Relaxed surfaces of Sr3BeO4 (Pbcm)

Miller indices refer to the conventional cell with roughly a = 7.8 Å, b = 11.3 Å, c = 5.2 Å. A slab's termination, or an adsorbate's site, needn't be the most stable one. Unless it was free, the lattice is the bulk crystal's, which may come from another functional.

A (100) slab (8 Be, 32 O and 24 Sr atoms), relaxed in r2SCAN+rVV10 with the first 32 atoms held:
64
Lattice="5.192 0 0 0 11.4569 0 0 0 30.9445" pbc="T T F"
O 3.894 7.379 11.915
O 1.298 9.807 11.915
Sr 1.298 7.302 12.005
Sr 3.894 9.884 12.005
O 1.298 1.509 13.652
Sr 3.894 1.69 13.671
Sr 1.298 4.039 13.671
O 3.894 4.219 13.652
Sr 3.894 6.615 14.253
Sr 1.298 10.57 14.253
O 1.298 6.351 14.481
O 3.894 10.835 14.481
O 0 8.593 15.279
O 2.596 8.593 15.279
Be 1.298 1.932 15.487
Be 3.894 3.796 15.487
Be 1.298 7.661 15.457
Be 3.894 9.524 15.457
O 0 2.864 15.665
O 2.596 2.864 15.665
O 1.298 0.622 16.464
O 3.894 5.106 16.464
Sr 3.894 0.887 16.691
Sr 1.298 4.842 16.691
O 1.298 7.237 17.292
Sr 3.894 7.418 17.273
Sr 1.298 9.767 17.273
O 3.894 9.948 17.292
Sr 1.298 1.573 18.939
Sr 3.894 4.155 18.939
O 3.894 1.65 19.03
O 1.298 4.078 19.03
O 0 2.864 8.148
O 2.596 2.864 8.148
Be 1.298 2.084 8.24
Be 3.894 3.644 8.24
O 1.298 0.666 8.865
Sr 3.894 0.799 8.864
Sr 1.298 4.929 8.864
O 3.894 5.062 8.865
Sr 3.894 7.41 9.45
Sr 1.298 9.775 9.45
O 1.298 7.326 9.539
O 3.894 9.86 9.539
Sr 1.298 1.575 11.212
O 3.894 1.592 11.226
O 1.298 4.137 11.226
Sr 3.894 4.154 11.212
Sr 1.298 7.303 19.733
O 3.894 7.32 19.718
O 1.298 9.865 19.718
Sr 3.894 9.882 19.733
O 1.298 1.597 21.406
O 3.894 4.131 21.406
Sr 3.894 1.682 21.495
Sr 1.298 4.047 21.495
O 1.298 6.395 22.079
Sr 3.894 6.528 22.081
Sr 1.298 10.658 22.081
O 3.894 10.791 22.079
Be 1.298 7.813 22.705
Be 3.894 9.373 22.705
O 0 8.593 22.797
O 2.596 8.593 22.797

A (100) slab (8 Be, 32 O and 24 Sr atoms), relaxed in r2SCAN+rVV10 with the first 24 atoms held:
64
Lattice="5.192 0 0 0 11.4569 0 0 0 29.3276" pbc="T T F"
O 0 8.593 11.827
O 2.596 8.593 11.827
Be 1.298 1.932 12.035
Be 3.894 3.796 12.035
Be 1.298 7.661 12.005
Be 3.894 9.524 12.005
O 0 2.864 12.213
O 2.596 2.864 12.213
O 1.298 0.622 13.012
O 3.894 5.106 13.012
Sr 3.894 0.887 13.239
Sr 1.298 4.842 13.239
O 1.298 7.237 13.84
Sr 3.894 7.418 13.821
Sr 1.298 9.767 13.821
O 3.894 9.948 13.84
Sr 1.298 1.573 15.487
Sr 3.894 4.155 15.487
O 3.894 1.65 15.578
O 1.298 4.078 15.578
O 3.894 7.379 16.25
O 1.298 9.807 16.25
Sr 1.298 7.302 16.341
Sr 3.894 9.884 16.341
Sr 1.298 1.542 7.778
O 3.894 1.698 7.835
O 1.298 4.03 7.835
Sr 3.894 4.187 7.778
O 3.894 7.396 8.489
O 1.298 9.789 8.489
Sr 1.298 7.369 8.572
Sr 3.894 9.816 8.572
O 1.298 1.506 10.212
Sr 3.894 1.684 10.221
Sr 1.298 4.045 10.221
O 3.894 4.222 10.212
Sr 3.894 6.621 10.799
Sr 1.298 10.565 10.799
O 1.298 6.379 10.994
O 3.894 10.806 10.994
O 1.298 1.516 17.964
Sr 3.894 1.703 18.008
Sr 1.298 4.026 18.008
O 3.894 4.212 17.964
Sr 3.894 6.613 18.607
Sr 1.298 10.572 18.607
O 1.298 6.331 18.89
O 3.894 10.854 18.89
O 0 8.593 19.696
O 2.596 8.593 19.696
Be 1.298 1.919 19.854
Be 3.894 3.81 19.854
Be 1.298 7.65 19.876
Be 3.894 9.535 19.876
O 0 2.864 20.027
O 2.596 2.864 20.027
O 1.298 0.539 20.71
O 3.894 5.189 20.71
Sr 3.894 0.851 21.032
Sr 1.298 4.877 21.032
O 1.298 7.237 21.652
Sr 3.894 7.428 21.688
Sr 1.298 9.758 21.688
O 3.894 9.949 21.652
